Relaxed structures from a DFT study of these cases:
- MoF6 adsorbed on a full inhibitor layer of butylphosphonic acid (bound by BuPO3H2 + OH* → PC4H10O3* + H2O; 3.4 per nm²) on amorphous SiO2 with 4.1 OH per nm²
- the reaction [C4H9O3P]H* + MoF6 → [C4H9O3P]MoF5* + HF at a full inhibitor layer of butylphosphonic acid (bound by BuPO3H2 + OH* → PC4H10O3* + H2O; 3.4 per nm²) on amorphous SiO2 with 4.1 OH per nm²
- the reaction MoF6 → MoF5* + F* at a full inhibitor layer of butylphosphonic acid (bound by BuPO3H2 + OH* → PC4H10O3* + H2O; 3.4 per nm²) on amorphous SiO2 with 4.1 OH per nm²
- the reaction O-H* + MoF6 → O-MoF5* + HF at a full inhibitor layer of butylphosphonic acid (bound by BuPO3H2 + OH* → PC4H10O3* + H2O; 3.4 per nm²) on amorphous SiO2 with 4.1 OH per nm²
- MoF6 adsorbed on a full inhibitor layer of butylphosphonic acid (bound by BuPO3H2 + OH* → PC4H10O3* + H2O; 3.4 per nm²), less one molecule per cell, on amorphous SiO2 with 4.1 OH per nm²
- the reaction [C4H9O3P]H* + MoF6 → [C4H9O3P]MoF5* + HF at a full inhibitor layer of butylphosphonic acid (bound by BuPO3H2 + OH* → PC4H10O3* + H2O; 3.4 per nm²), less one molecule per cell, on amorphous SiO2 with 4.1 OH per nm²
- the reaction O-H* + MoF6 → O-MoF5* + HF at a full inhibitor layer of butylphosphonic acid (bound by BuPO3H2 + OH* → PC4H10O3* + H2O; 3.4 per nm²), less one molecule per cell, on amorphous SiO2 with 4.1 OH per nm²
- the reaction MoF6 → MoF5* + F* at a full inhibitor layer of butylphosphonic acid (bound by BuPO3H2 + OH* → PC4H10O3* + H2O; 3.4 per nm²), less one molecule per cell, on amorphous SiO2 with 4.1 OH per nm²

They can include metastable forms and reference structures, such as a clean host or a free molecule. Learned potentials proposed many of the starting structures, and made any amorphous part.

A slab (C16H48O68P4Si29), relaxed in r2SCAN+rVV10 with the first 34 atoms held:
165
Lattice="12.0481 0 0 -0.1842 12.0409 0 0 0 30" pbc="T T F"
H 6.495 8.504 6
H 1.397 2.37 6.221
H 5.891 4.253 6.189
H 11.44 11.547 6.236
O 0.269 11.591 6.618
O 0.771 2.226 6.933
O 8.161 3.645 7.092
H 10.633 4.226 7.212
Si 6.606 3.958 7.436
Si 6.571 8.685 7.449
Si 0.771 0.764 7.654
O 7.192 10.182 7.744
H 2.94 4.14 7.884
Si 9.444 3.98 8.027
O 5.941 2.668 8.148
O 7.549 7.546 8.092
O 5.076 8.57 8.086
O 2.237 0.405 8.21
O 6.488 5.182 8.481
O 9.145 0.083 8.704
O 11.695 0.874 8.784
O 9.067 5.368 8.81
O 3.884 10.753 8.875
O 9.703 2.679 8.951
Si 7.654 6.183 8.968
Si 7.948 10.878 9.001
Si 3.326 0.06 9.346
Si 10.2 1.178 9.301
Si 4.285 9.267 9.312
O 8.806 9.659 9.647
O 2.968 8.441 9.835
O 6.863 11.426 10.101
O 5.329 9.28 10.562
O 2.308 11.819 10.685
Si 3.003 4.298 9.327
O 3.013 5.895 9.448
O 4.469 1.164 9.659
Si 5.351 2.52 9.656
O 4.369 3.747 9.986
O 1.792 3.605 10.153
O 7.311 6.456 10.527
Si 2.851 7.018 10.564
O 6.534 2.652 10.761
O 10.337 1.096 10.904
Si 9.193 9.481 11.219
O 1.411 6.794 11.269
O 10.684 9.996 11.491
O 11.727 3.279 11.552
O 4.135 7.027 11.57
O 9.038 3.183 11.744
Si 1.296 3.319 11.672
O 8.992 7.971 11.749
Si 7.099 11.492 11.715
Si 10.447 2.371 11.911
Si 4.956 8.399 11.908
O 7.91 0.889 12.044
Si 7.593 2.467 11.966
Si 7.67 7.067 11.973
Si 2.001 0.292 12.135
O 8.182 10.376 12.091
O 1.96 1.927 12.211
O 0.312 11.825 12.343
O 6.381 7.925 12.55
O 1.687 4.584 12.641
Si 1.172 6.13 12.733
Si 11.417 10.609 12.793
O 5.872 11.283 12.751
O 3.979 9.247 12.866
O 7.971 5.938 13.076
O 11.693 6.183 13.296
O 0.256 9.378 13.346
O 2.74 11.608 13.256
O 10.727 1.827 13.399
O 7.053 2.866 13.443
O 1.934 7.184 13.722
O 10.352 11.25 13.857
Si 3.367 10.281 13.959
H 5.704 7.167 14.22
Si 10.209 0.706 14.426
Si 1.155 8.481 14.355
Si 5.934 11.366 14.406
Si 8.596 5.651 14.541
O 9.28 4.184 14.551
O 8.659 1.038 14.725
Si 7.312 1.95 14.769
O 6.117 0.87 14.853
Si 11.317 6.51 14.864
O 5.197 6.722 14.921
O 9.725 6.756 14.926
O 2.291 9.489 14.893
O 4.557 10.718 14.936
O 7.171 10.498 14.975
H 10.063 4.08 15.109
O 0.082 7.827 15.391
O 7.415 5.766 15.641
H 7.798 10.904 15.584
O 11.779 5.194 15.701
O 11.013 0.885 15.822
H 1.695 11.88 15.841
O 7.272 2.899 16.077
H 3.74 1.481 16.239
P 6.053 6.34 16.198
H 6.961 8.515 16.319
H 1.288 1.332 16.538
H 2.258 5.506 16.62
C 1.898 0.452 16.75
H 11.704 10.481 16.791
O 5.318 5.367 17.026
C 6.499 7.841 17.049
H 4.487 8.625 16.996
C 3.314 0.906 17.063
H 3.981 0.062 17.253
P 10.722 0.422 17.326
P 0.041 4.983 17.295
O 9.142 11.761 17.302
O 0.317 3.452 17.365
C 1.665 5.722 17.514
H 5.896 10.572 17.488
H 8.516 0.315 17.586
P 7.102 2.539 17.628
H 5.446 3.898 17.648
H 1.514 6.805 17.557
C 11.733 11.171 17.642
C 5.298 8.514 17.723
H 11.693 2.805 17.758
H 7.27 7.573 17.777
O 7.31 1.083 17.868
H 3.329 1.545 17.947
C 1.102 11.697 17.898
O 5.654 2.977 17.992
H 9.245 3.454 18.009
O 10.977 5.528 18.088
H 1.744 10.837 18.121
O 10.822 1.602 18.223
H 7.972 4.639 18.267
C 5.638 9.887 18.302
C 8.261 3.601 18.46
H 4.925 7.857 18.516
H 11.361 10.616 18.509
H 2.573 4.145 18.661
H 1.273 0.277 18.799
C 2.405 5.222 18.759
H 3.395 5.685 18.762
H 4.734 10.298 18.761
H 7.718 9.587 18.877
C 6.765 9.874 19.326
H 6.899 10.867 19.755
C 8.328 3.307 19.96
H 8.615 2.261 20.102
H 0.715 5.027 20.089
C 1.696 5.513 20.076
H 6.552 9.176 20.14
H 10.308 4.087 20.203
H 1.495 6.588 20.151
H 7.334 3.427 20.407
H 9.055 5.256 20.509
C 9.329 4.208 20.672
H 2.707 3.976 21.219
C 2.519 5.051 21.27
H 3.49 5.552 21.295
C 9.412 3.91 22.161
H 2.011 5.257 22.213
H 9.729 2.879 22.336
H 8.442 4.044 22.647
H 10.127 4.567 22.658

A slab (C16H48O68P4Si29), relaxed in r2SCAN+rVV10 with the first 34 atoms held:
165
Lattice="12.0481 0 0 -0.1842 12.0409 0 0 0 30" pbc="T T F"
H 6.495 8.504 6
H 1.397 2.37 6.221
H 5.891 4.253 6.189
H 11.44 11.547 6.236
O 0.269 11.591 6.618
O 0.771 2.226 6.933
O 8.161 3.645 7.092
H 10.633 4.226 7.212
Si 6.606 3.958 7.436
Si 6.571 8.685 7.449
Si 0.771 0.764 7.654
O 7.192 10.182 7.744
H 2.94 4.14 7.884
Si 9.444 3.98 8.027
O 5.941 2.668 8.148
O 7.549 7.546 8.092
O 5.076 8.57 8.086
O 2.237 0.405 8.21
O 6.488 5.182 8.481
O 9.145 0.083 8.704
O 11.695 0.874 8.784
O 9.067 5.368 8.81
O 3.884 10.753 8.875
O 9.703 2.679 8.951
Si 7.654 6.183 8.968
Si 7.948 10.878 9.001
Si 3.326 0.06 9.346
Si 10.2 1.178 9.301
Si 4.285 9.267 9.312
O 8.806 9.659 9.647
O 2.968 8.441 9.835
O 6.863 11.426 10.101
O 5.329 9.28 10.562
O 2.308 11.819 10.685
Si 3.009 4.297 9.33
O 3.011 5.892 9.465
O 4.47 1.165 9.66
Si 5.361 2.517 9.666
O 4.376 3.746 9.99
O 1.796 3.602 10.155
O 7.32 6.464 10.516
Si 2.856 7.025 10.574
O 6.526 2.637 10.799
O 10.345 1.101 10.902
Si 9.194 9.484 11.215
O 1.409 6.802 11.277
O 10.673 10.04 11.464
O 11.727 3.281 11.56
O 4.143 7.028 11.577
Si 1.295 3.315 11.672
O 9.035 7.971 11.738
Si 7.092 11.487 11.711
O 9.035 3.167 11.785
Si 10.452 2.362 11.927
Si 4.994 8.39 11.923
O 7.944 0.864 12.033
Si 7.596 2.436 12.002
Si 7.695 7.076 11.956
Si 2.013 0.297 12.134
O 8.172 10.363 12.108
O 1.975 1.932 12.215
O 0.319 11.842 12.335
O 6.449 7.978 12.494
O 1.689 4.587 12.641
Si 1.138 6.123 12.727
O 5.857 11.321 12.743
Si 11.441 10.609 12.76
O 4 9.237 12.878
O 8.038 5.908 13.001
O 0.296 9.359 13.24
O 11.657 6.162 13.289
O 2.74 11.602 13.257
O 10.768 1.792 13.396
O 7.063 2.761 13.504
O 1.901 7.159 13.74
H 4.49 5.438 13.782
O 10.409 11.205 13.885
Si 3.365 10.27 13.955
O 5.157 6.043 14.126
Si 1.122 8.484 14.321
Si 5.938 11.291 14.404
Si 10.302 0.678 14.451
Si 8.525 5.595 14.505
H 7.963 10.324 14.526
O 9.194 4.143 14.584
O 8.742 0.93 14.737
Si 7.401 1.845 14.822
Si 11.262 6.512 14.846
O 6.212 0.764 14.943
O 2.262 9.485 14.872
O 7.089 10.29 14.924
O 9.663 6.683 14.982
O 4.537 10.713 14.954
O -0.013 7.88 15.32
H 9.562 3.941 15.501
O 7.229 5.8 15.497
P 5.66 5.638 15.579
O 11.178 0.889 15.798
O 11.886 5.32 15.763
H 3.159 7.028 15.848
O 5.156 4.308 15.972
O 7.469 2.736 16.173
H 5.465 7.905 16.263
H 0.452 10.84 16.331
C 5.133 6.944 16.672
C 3.61 6.893 16.833
O 10.152 3.904 16.946
H 5.127 3.004 17.079
P 11.491 4.54 17.093
H 2.706 11.296 17.11
H 3.316 5.894 17.173
P 11.19 0.37 17.31
O 0.619 3.568 17.322
C -0.03 10.922 17.31
H 11.335 10.075 17.403
H 3.402 8.935 17.493
H 5.647 6.798 17.628
O 9.579 11.908 17.639
O 5.496 2.294 17.662
P 7.062 2.431 17.68
H 0.275 2.643 17.678
H 1.97 7.951 17.693
H 2.18 0.708 17.792
C 3.061 7.94 17.796
H 8.987 0.495 17.873
C 2.283 11.72 18.028
H 6.879 4.737 18.091
O 7.711 1.216 18.224
O 11.734 1.444 18.183
H 10.752 6.514 18.173
H 0.447 6.285 18.34
H 8.511 4.142 18.379
C 11.529 5.772 18.392
C 1.04 10.922 18.411
C 7.455 3.933 18.559
H 1.327 9.887 18.615
H 4.405 0.241 18.823
C 3.337 11.72 19.125
C 3.428 7.672 19.25
H 0.62 11.319 19.339
H 4.503 7.768 19.42
H 3.65 10.702 19.369
H 3.131 6.661 19.545
H 10.388 4.577 19.784
C 11.319 5.155 19.775
H 2.935 8.378 19.921
H 3.129 0.132 20.04
H 0.074 4.438 19.975
C 7.134 3.84 20.05
H 6.106 3.493 20.194
H 6.656 5.923 20.28
H 7.782 3.089 20.513
H 8.337 5.541 20.585
C 7.315 5.183 20.749
H 10.476 6.92 20.668
C 11.28 6.205 20.878
H 0.164 6.782 20.86
C 7.025 5.11 22.241
H 10.143 5.024 22.294
C 11.078 5.589 22.255
H 5.994 4.799 22.424
H 11.889 4.9 22.498
H 7.678 4.385 22.732
H 7.175 6.076 22.727
H 11.039 6.351 23.034

A slab (C16H48O68P4Si29), relaxed in r2SCAN+rVV10 with the first 34 atoms held:
165
Lattice="12.0481 0 0 -0.1842 12.0409 0 0 0 30" pbc="T T F"
H 6.495 8.504 6
H 1.397 2.37 6.221
H 5.891 4.253 6.189
H 11.44 11.547 6.236
O 0.269 11.591 6.618
O 0.771 2.226 6.933
O 8.161 3.645 7.092
H 10.633 4.226 7.212
Si 6.606 3.958 7.436
Si 6.571 8.685 7.449
Si 0.771 0.764 7.654
O 7.192 10.182 7.744
H 2.94 4.14 7.884
Si 9.444 3.98 8.027
O 5.941 2.668 8.148
O 7.549 7.546 8.092
O 5.076 8.57 8.086
O 2.237 0.405 8.21
O 6.488 5.182 8.481
O 9.145 0.083 8.704
O 11.695 0.874 8.784
O 9.067 5.368 8.81
O 3.884 10.753 8.875
O 9.703 2.679 8.951
Si 7.654 6.183 8.968
Si 7.948 10.878 9.001
Si 3.326 0.06 9.346
Si 10.2 1.178 9.301
Si 4.285 9.267 9.312
O 8.806 9.659 9.647
O 2.968 8.441 9.835
O 6.863 11.426 10.101
O 5.329 9.28 10.562
O 2.308 11.819 10.685
Si 3.002 4.298 9.331
O 2.987 5.892 9.469
O 4.468 1.168 9.661
Si 5.355 2.522 9.662
O 4.375 3.753 9.988
O 1.799 3.587 10.154
O 7.314 6.463 10.516
Si 2.852 7.026 10.58
O 6.519 2.647 10.8
O 10.339 1.097 10.902
Si 9.191 9.487 11.217
O 1.417 6.809 11.307
O 11.726 3.277 11.545
O 10.672 10.033 11.477
O 4.147 7.029 11.565
Si 1.294 3.309 11.671
O 9.025 7.976 11.733
Si 7.087 11.486 11.711
O 9.034 3.165 11.78
Si 10.454 2.362 11.921
Si 4.995 8.382 11.919
O 7.934 0.866 12.035
Si 7.597 2.437 11.991
Si 7.699 7.066 11.957
Si 2.01 0.29 12.136
O 8.168 10.365 12.108
O 1.969 1.924 12.218
O 0.319 11.829 12.341
O 6.436 7.941 12.518
O 1.686 4.574 12.642
O 5.851 11.324 12.741
Si 1.159 6.113 12.754
Si 11.441 10.599 12.775
O 4.011 9.227 12.888
O 8.099 5.898 12.978
O 11.676 6.15 13.32
O 0.29 9.35 13.267
O 2.741 11.592 13.255
O 10.775 1.793 13.387
O 7.041 2.775 13.49
H 5.395 4.487 13.452
O 5.332 5.405 13.755
O 1.914 7.151 13.773
O 10.408 11.207 13.894
Si 3.365 10.263 13.958
Si 1.125 8.474 14.343
Si 10.303 0.687 14.447
Si 5.934 11.299 14.402
Si 8.552 5.571 14.492
O 9.226 4.119 14.553
H 7.979 10.378 14.589
O 8.738 0.938 14.716
Si 7.401 1.853 14.813
O 6.21 0.775 14.933
Si 11.277 6.494 14.876
O 2.268 9.479 14.881
O 7.083 10.298 14.927
O 9.675 6.656 15.009
O 4.536 10.72 14.954
P 5.643 5.523 15.306
O -0.008 7.869 15.345
O 7.216 5.741 15.435
H 3.885 7.04 15.434
H 5.427 7.907 15.356
H 9.587 3.907 15.472
O 11.167 0.916 15.796
O 11.897 5.305 15.799
C 4.909 7.063 15.82
O 7.467 2.76 16.148
O 5.141 4.363 16.067
H 0.367 10.823 16.201
O 10.147 3.853 16.918
H 2.726 11.385 16.941
H 5.142 3.034 17.114
P 11.477 4.497 17.105
C -0.047 10.888 17.212
P 11.183 0.344 17.291
O 0.605 3.528 17.341
H 11.323 10.042 17.335
C 4.904 7.159 17.351
H 2.905 7.919 17.485
H 4.132 9.17 17.536
H 2.074 0.726 17.631
O 9.566 11.887 17.603
O 5.53 2.316 17.676
P 7.092 2.484 17.672
H 0.268 2.606 17.697
H 5.908 7.413 17.709
H 4.662 6.175 17.765
H 8.998 0.499 17.855
C 3.894 8.163 17.893
C 2.264 11.765 17.859
H 6.874 4.793 18.001
O 7.773 1.291 18.224
O 11.736 1.384 18.198
H 10.696 6.448 18.195
C 1.095 10.859 18.235
H 8.511 4.234 18.34
H 1.45 9.828 18.322
C 11.477 5.712 18.421
H 0.39 6.238 18.392
C 7.455 4.017 18.507
H 4.32 0.46 18.668
C 3.308 11.858 18.963
H 3.716 10.876 19.208
H 0.712 11.144 19.22
C 3.849 8.124 19.414
H 10.308 4.515 19.787
C 11.246 5.081 19.794
H 3.634 7.111 19.766
H 4.807 8.426 19.842
H 3.084 8.788 19.818
H 3.051 0.229 19.875
C 7.107 3.968 19.995
H -0.01 4.352 19.994
H 6.079 3.614 20.129
H 6.609 6.054 20.127
H 7.753 3.242 20.499
H 8.28 5.696 20.509
C 7.254 5.338 20.649
H 10.427 6.856 20.69
C 11.209 6.119 20.909
H 0.106 6.672 20.917
C 6.908 5.32 22.131
H 10.012 4.949 22.284
H 5.871 5.013 22.285
C 10.961 5.491 22.273
H 11.75 4.779 22.524
H 7.037 6.303 22.586
H 7.541 4.614 22.674
H 10.924 6.244 23.061

A slab (C16F6H48MoO68P4Si29), relaxed in r2SCAN+rVV10 with the first 34 atoms held:
172
Lattice="12.0481 0 0 -0.1842 12.0409 0 0 0 30" pbc="T T F"
H 6.495 8.504 6
H 1.397 2.37 6.221
H 5.891 4.253 6.189
H 11.44 11.547 6.236
O 0.269 11.591 6.618
O 0.771 2.226 6.933
O 8.161 3.645 7.092
H 10.633 4.226 7.212
Si 6.606 3.958 7.436
Si 6.571 8.685 7.449
Si 0.771 0.764 7.654
O 7.192 10.182 7.744
H 2.94 4.14 7.884
Si 9.444 3.98 8.027
O 5.941 2.668 8.148
O 7.549 7.546 8.092
O 5.076 8.57 8.086
O 2.237 0.405 8.21
O 6.488 5.182 8.481
O 9.145 0.083 8.704
O 11.695 0.874 8.784
O 9.067 5.368 8.81
O 3.884 10.753 8.875
O 9.703 2.679 8.951
Si 7.654 6.183 8.968
Si 7.948 10.878 9.001
Si 3.326 0.06 9.346
Si 10.2 1.178 9.301
Si 4.285 9.267 9.312
O 8.806 9.659 9.647
O 2.968 8.441 9.835
O 6.863 11.426 10.101
O 5.329 9.28 10.562
O 2.308 11.819 10.685
Si 3.011 4.298 9.33
O 3.025 5.893 9.468
O 4.474 1.161 9.661
Si 5.364 2.515 9.669
O 4.375 3.741 9.994
O 1.794 3.608 10.152
O 7.272 6.436 10.509
Si 2.853 7.026 10.575
O 6.512 2.623 10.824
O 10.339 1.096 10.901
Si 9.204 9.448 11.197
O 1.402 6.798 11.266
O 10.668 10.018 11.471
O 11.722 3.274 11.553
O 4.129 7.041 11.589
O 9.031 7.918 11.622
Si 1.287 3.319 11.667
Si 7.112 11.481 11.717
O 9.032 3.163 11.764
Si 10.446 2.357 11.927
Si 7.706 7.037 11.939
Si 5.007 8.381 11.927
O 7.953 0.857 12.035
Si 7.602 2.432 12.014
Si 1.984 0.305 12.116
O 8.169 10.325 12.104
O 1.973 1.938 12.211
O 0.286 11.864 12.28
O 6.455 7.936 12.508
O 1.679 4.589 12.639
Si 1.118 6.125 12.717
Si 11.447 10.614 12.749
O 5.918 11.316 12.814
O 8.116 5.861 12.944
O 4.058 9.25 12.915
O 0.352 9.395 13.204
O 2.689 11.583 13.238
O 11.629 6.17 13.254
O 10.745 1.793 13.397
O 7.107 2.749 13.531
H 4.461 4.965 13.567
O 1.877 7.155 13.734
O 5.2 5.524 13.837
H 8.596 9.634 13.802
Si 3.328 10.27 13.947
O 10.445 11.22 13.882
F 9.002 8.868 14.153
Si 1.102 8.484 14.309
Si 10.322 0.674 14.469
O 9.273 4.045 14.52
Si 8.548 5.48 14.451
Si 5.854 11.407 14.45
O 8.747 0.872 14.755
Si 11.242 6.506 14.82
Si 7.469 1.876 14.876
O 2.265 9.456 14.875
O 6.217 0.847 15.011
O 9.648 6.541 15.035
O 4.449 10.831 14.953
O 6.975 10.41 15.151
O 7.17 5.569 15.337
O -0.077 7.909 15.268
H 9.693 3.885 15.42
P 5.619 5.278 15.355
O 11.942 5.349 15.725
H 5.023 7.54 15.74
O 11.213 0.92 15.79
O 5.214 3.943 15.84
H 2.86 6.302 15.825
O 7.657 2.735 16.224
C 4.932 6.616 16.321
H 0.645 10.948 16.275
F 7.648 8.092 16.458
F 9.231 10.146 16.505
C 3.48 6.35 16.724
O 10.296 3.855 16.913
Mo 7.457 9.873 16.865
P 11.492 4.718 17.127
H 2.934 11.009 17.102
H 3.405 5.366 17.195
H 5.568 6.741 17.201
H 3.059 8.406 17.244
P 11.546 0.557 17.309
H 5.354 2.776 17.269
F 5.693 9.494 17.263
H 11.439 10.234 17.278
C 0.155 11.012 17.252
F 7.184 11.594 17.428
H 0.575 2.966 17.747
O 0.703 4.011 17.653
C 2.931 7.409 17.679
H 2.57 0.488 17.79
P 7.393 2.732 17.793
H 8.384 4.864 17.838
H 1.854 7.246 17.774
O 0.374 1.603 17.892
O 5.888 2.279 17.929
H 6.619 4.96 17.885
H 10.193 6.529 17.933
H 11.898 6.931 17.858
O 10.204 0.294 18.028
C 2.546 11.473 18.016
H 9.5 1.019 18.215
C 11.195 6.153 18.173
C 7.487 4.442 18.296
C 1.206 10.828 18.359
H 1.353 9.754 18.517
O 8.314 1.864 18.551
F 7.879 9.486 18.617
H 4.516 11.815 18.854
H 4.611 7.669 19.042
C 3.564 7.361 19.064
C 3.575 11.336 19.128
H 3.785 10.286 19.348
H 0.831 11.231 19.305
H 3.513 6.35 19.479
C 11.355 5.903 19.672
H 8.394 6.572 19.674
C 7.522 4.615 19.814
H 0.272 5.421 19.85
H 6.65 6.581 19.802
H 3.05 8.032 19.755
H 10.59 5.202 20.022
H 3.22 11.807 20.048
H -0.044 7.912 20.059
H 8.4 4.103 20.217
C 7.552 6.092 20.187
H 6.649 4.135 20.27
H 10.297 7.659 20.352
C 11.284 7.198 20.475
C 7.663 6.321 21.687
H 7.72 7.384 21.926
C 11.581 6.975 21.951
H 8.557 5.839 22.088
H 0.545 6.587 22.087
H 6.801 5.904 22.212
H 10.89 6.25 22.386
H 11.497 7.9 22.523

A slab (C16F5H47MoO68P4Si29), relaxed in r2SCAN+rVV10 with the first 34 atoms held:
170
Lattice="12.0481 0 0 -0.1842 12.0409 0 0 0 30" pbc="T T F"
H 6.495 8.504 6
H 1.397 2.37 6.221
H 5.891 4.253 6.189
H 11.44 11.547 6.236
O 0.269 11.591 6.618
O 0.771 2.226 6.933
O 8.161 3.645 7.092
H 10.633 4.226 7.212
Si 6.606 3.958 7.436
Si 6.571 8.685 7.449
Si 0.771 0.764 7.654
O 7.192 10.182 7.744
H 2.94 4.14 7.884
Si 9.444 3.98 8.027
O 5.941 2.668 8.148
O 7.549 7.546 8.092
O 5.076 8.57 8.086
O 2.237 0.405 8.21
O 6.488 5.182 8.481
O 9.145 0.083 8.704
O 11.695 0.874 8.784
O 9.067 5.368 8.81
O 3.884 10.753 8.875
O 9.703 2.679 8.951
Si 7.654 6.183 8.968
Si 7.948 10.878 9.001
Si 3.326 0.06 9.346
Si 10.2 1.178 9.301
Si 4.285 9.267 9.312
O 8.806 9.659 9.647
O 2.968 8.441 9.835
O 6.863 11.426 10.101
O 5.329 9.28 10.562
O 2.308 11.819 10.685
Si 3.007 4.3 9.329
O 3.025 5.895 9.46
O 4.474 1.162 9.662
Si 5.362 2.517 9.67
O 4.369 3.741 9.994
O 1.786 3.617 10.152
O 7.286 6.482 10.501
Si 2.854 7.024 10.57
O 6.507 2.64 10.829
O 10.333 1.094 10.899
Si 9.184 9.471 11.217
O 1.406 6.797 11.263
O 10.664 10.022 11.455
O 11.719 3.267 11.559
O 4.128 7.04 11.584
Si 1.283 3.322 11.666
O 9.015 7.958 11.734
Si 7.109 11.486 11.715
O 9.033 3.168 11.766
Si 10.441 2.352 11.928
Si 7.682 7.054 11.949
Si 4.992 8.387 11.926
O 7.943 0.867 12.033
Si 7.601 2.44 12.015
Si 1.984 0.313 12.113
O 8.16 10.346 12.108
O 1.981 1.946 12.207
O 0.282 11.88 12.263
O 6.43 7.939 12.526
O 1.673 4.589 12.641
Si 1.12 6.126 12.714
Si 11.455 10.619 12.722
O 5.887 11.333 12.786
O 8.053 5.836 12.92
O 4.028 9.256 12.9
O 11.623 6.181 13.228
O 0.38 9.402 13.153
O 2.681 11.597 13.244
O 10.731 1.775 13.394
O 7.119 2.755 13.54
H 4.581 4.829 13.537
O 1.869 7.156 13.739
O 5.152 5.533 13.866
Si 3.319 10.277 13.943
O 10.465 11.192 13.878
Si 1.098 8.499 14.284
Si 8.525 5.509 14.428
Si 5.853 11.397 14.421
Si 10.317 0.644 14.457
O 9.306 4.11 14.526
O 8.743 0.847 14.745
Si 11.199 6.551 14.773
Si 7.471 1.856 14.872
O 9.594 6.665 14.91
O 2.253 9.467 14.872
O 4.455 10.817 14.944
O 6.217 0.831 15.003
O 6.982 10.388 15.085
O -0.111 7.95 15.221
O 7.168 5.563 15.344
H 9.673 3.938 15.446
P 5.613 5.276 15.369
O 11.845 5.399 15.719
H 5.031 7.541 15.745
O 11.203 0.914 15.777
H 2.868 6.309 15.838
O 5.219 3.937 15.85
O 7.67 2.723 16.214
C 4.939 6.621 16.332
F 7.673 8.073 16.279
F 9.324 10.057 16.265
H 0.699 11.002 16.271
C 3.485 6.366 16.738
Mo 7.563 9.847 16.749
O 10.213 3.946 16.961
P 11.419 4.802 17.143
H 2.965 11.112 17.103
H 3.406 5.388 17.223
H 5.581 6.748 17.208
H 3.087 8.432 17.235
C 0.2 11.053 17.244
P 11.555 0.577 17.295
H 5.353 2.705 17.258
F 5.831 9.49 17.287
H 11.495 10.263 17.259
F 7.363 11.569 17.336
H 0.515 3.045 17.738
O 0.629 4.09 17.666
C 2.943 7.44 17.679
H 2.589 0.567 17.835
P 7.394 2.704 17.782
H 8.275 4.89 17.814
H 11.864 7.023 17.818
H 1.861 7.294 17.768
O 0.347 1.66 17.863
O 5.9 2.206 17.903
H 6.51 4.885 17.947
H 10.153 6.648 17.916
O 10.223 0.274 18.018
C 2.576 11.546 18.031
H 9.512 0.991 18.208
C 11.152 6.264 18.157
C 7.427 4.413 18.306
C 1.244 10.878 18.359
O 8.33 1.853 18.541
F 8.118 9.419 18.458
H 1.408 9.806 18.509
H 4.544 11.883 18.876
H 4.618 7.688 19.049
C 3.566 7.397 19.068
C 3.61 11.383 19.135
H 3.832 10.329 19.316
H 0.854 11.266 19.305
H 3.497 6.391 19.492
C 11.317 6.053 19.662
H 8.33 6.552 19.694
C 7.529 4.563 19.822
H 0.242 5.591 19.849
H 3.059 8.082 19.751
H 6.591 6.498 19.875
H 10.564 5.348 20.03
H -0.123 8.086 19.985
H 3.251 11.815 20.073
H 8.446 4.08 20.172
C 7.521 6.034 20.222
H 6.701 4.041 20.313
H 10.223 7.804 20.286
C 11.219 7.37 20.425
C 7.669 6.238 21.722
C 11.519 7.208 21.908
H 7.7 7.297 21.982
H 8.588 5.775 22.088
H 0.488 6.838 22.061
H 6.836 5.783 22.263
H 10.836 6.495 22.373
H 11.424 8.155 22.44
